Relaxed structures: Fm-3m Ag(111) on Immm RbO(011)

8 cells of Ag(111) on 3 of RbO(011), with [1-21] along [11-1]; the film is strained by +1.0% and −1.9% in the plane and +0.5% along its normal. The learned potential PET-MAD placed the film on the substrate, for up to three pairs of terminations. DFT then relaxed up to 6 Å on each side of the interface, with the rest of the substrate held and the rest of the film rigid, and the same atoms of each slab alone.

The interface (Ag40O24Rb24), relaxed in r2SCAN+rVV10:
88
Lattice="2.07 4.6033 0 -10.3501 4.6033 0 0 0 43.2" pbc="T T F"
Rb -0.013 1.628 7.199
Rb -6.223 6.231 7.199
Rb -2.083 6.231 7.199
O -8.296 4.455 7.755
O -4.156 4.455 7.755
O -0.016 4.455 7.755
O -8.297 5.443 8.903
O -4.157 5.443 8.903
O -0.017 5.443 8.903
Rb -6.222 3.648 9.444
Rb -2.082 3.648 9.444
Rb -8.292 8.251 9.444
Rb -8.28 5.509 11.766
Rb -4.14 5.509 11.766
Rb 0 5.509 11.766
O -6.21 3.704 12.303
O -2.07 3.704 12.303
O -8.28 8.307 12.303
O 0 0.08 13.459
O -6.21 4.683 13.459
O -2.07 4.683 13.459
Rb -4.14 2.878 13.995
Rb 0 2.878 13.995
Rb -6.21 7.481 13.995
Rb 0 0.149 16.307
Rb -6.21 4.752 16.307
Rb -2.07 4.752 16.307
O -4.14 2.947 16.843
O 0 2.947 16.843
O -6.21 7.55 16.843
O -8.28 3.926 18
O -4.14 3.926 18
O 0 3.927 18
Rb -2.068 2.125 18.549
Rb -8.277 6.728 18.55
Rb -4.137 6.728 18.55
Rb -8.237 4.001 20.877
Rb -4.099 4.001 20.877
Rb 0.045 4.001 20.873
O -2.025 2.16 21.407
O -8.235 6.763 21.411
O -4.096 6.762 21.413
O -6.165 3.189 22.464
O -2.025 3.189 22.459
O -8.235 7.791 22.465
Rb 0.044 1.398 23.216
Rb -6.168 5.996 23.215
Rb -2.022 5.994 23.215
Ag -2.527 1.795 26.535
Ag -5.126 2.948 26.512
Ag -0.206 3.527 26.513
Ag -7.711 4.095 26.511
Ag -2.796 4.662 26.538
Ag -7.971 6.971 26.507
Ag 0.055 0.635 26.576
Ag -5.371 5.821 26.575
Ag 0.741 2.155 28.894
Ag -1.845 3.299 28.896
Ag -4.435 4.445 28.903
Ag 0.475 5.024 28.902
Ag -7.03 5.601 28.893
Ag -2.11 6.178 28.889
Ag -4.692 7.334 28.898
Ag -7.278 8.471 28.897
Ag -0.904 1.934 31.251
Ag -3.492 3.085 31.251
Ag 1.425 3.66 31.251
Ag -6.079 4.236 31.251
Ag -1.163 4.811 31.251
Ag -8.667 5.386 31.251
Ag -3.75 5.962 31.251
Ag -6.338 7.113 31.251
Ag 0.037 0.561 33.605
Ag -2.55 1.712 33.605
Ag -5.138 2.863 33.605
Ag -0.222 3.438 33.605
Ag -7.725 4.014 33.605
Ag -2.809 4.589 33.605
Ag -5.397 5.74 33.605
Ag -7.984 6.891 33.605
Ag 0.719 2.072 35.98
Ag -1.869 3.223 35.98
Ag -4.457 4.374 35.98
Ag 0.46 4.949 35.98
Ag -7.044 5.525 35.98
Ag -2.128 6.1 35.98
Ag -4.715 7.251 35.98
Ag -7.303 8.402 35.98

The strained slab of Fm-3m Ag(111) alone (Ag40), relaxed in r2SCAN+rVV10:
40
Lattice="2.07 4.6033 0 -10.3501 4.6033 0 0 0 23.04" pbc="T T F"
Ag 0.052 0.645 6.796
Ag -2.535 1.795 6.792
Ag -5.123 2.945 6.794
Ag -0.207 3.522 6.792
Ag -7.707 4.098 6.79
Ag -2.794 4.67 6.794
Ag -5.381 5.824 6.794
Ag -7.968 6.974 6.79
Ag 0.737 2.15 9.165
Ag -1.852 3.297 9.165
Ag -4.439 4.447 9.166
Ag 0.477 5.024 9.166
Ag -7.029 5.598 9.165
Ag -2.111 6.175 9.164
Ag -4.695 7.325 9.164
Ag -7.283 8.477 9.165
Ag -0.913 1.92 11.52
Ag -3.5 3.071 11.52
Ag 1.416 3.646 11.52
Ag -6.088 4.221 11.52
Ag -1.172 4.797 11.52
Ag -8.675 5.372 11.52
Ag -3.759 5.948 11.52
Ag -6.347 7.098 11.52
Ag 0.028 0.547 13.874
Ag -2.559 1.698 13.874
Ag -5.147 2.849 13.874
Ag -0.23 3.424 13.874
Ag -7.734 4 13.874
Ag -2.818 4.575 13.874
Ag -5.405 5.726 13.874
Ag -7.993 6.877 13.874
Ag 0.71 2.058 16.25
Ag -1.878 3.209 16.25
Ag -4.465 4.36 16.25
Ag 0.451 4.935 16.25
Ag -7.053 5.511 16.25
Ag -2.136 6.086 16.25
Ag -4.724 7.237 16.25
Ag -7.311 8.388 16.25
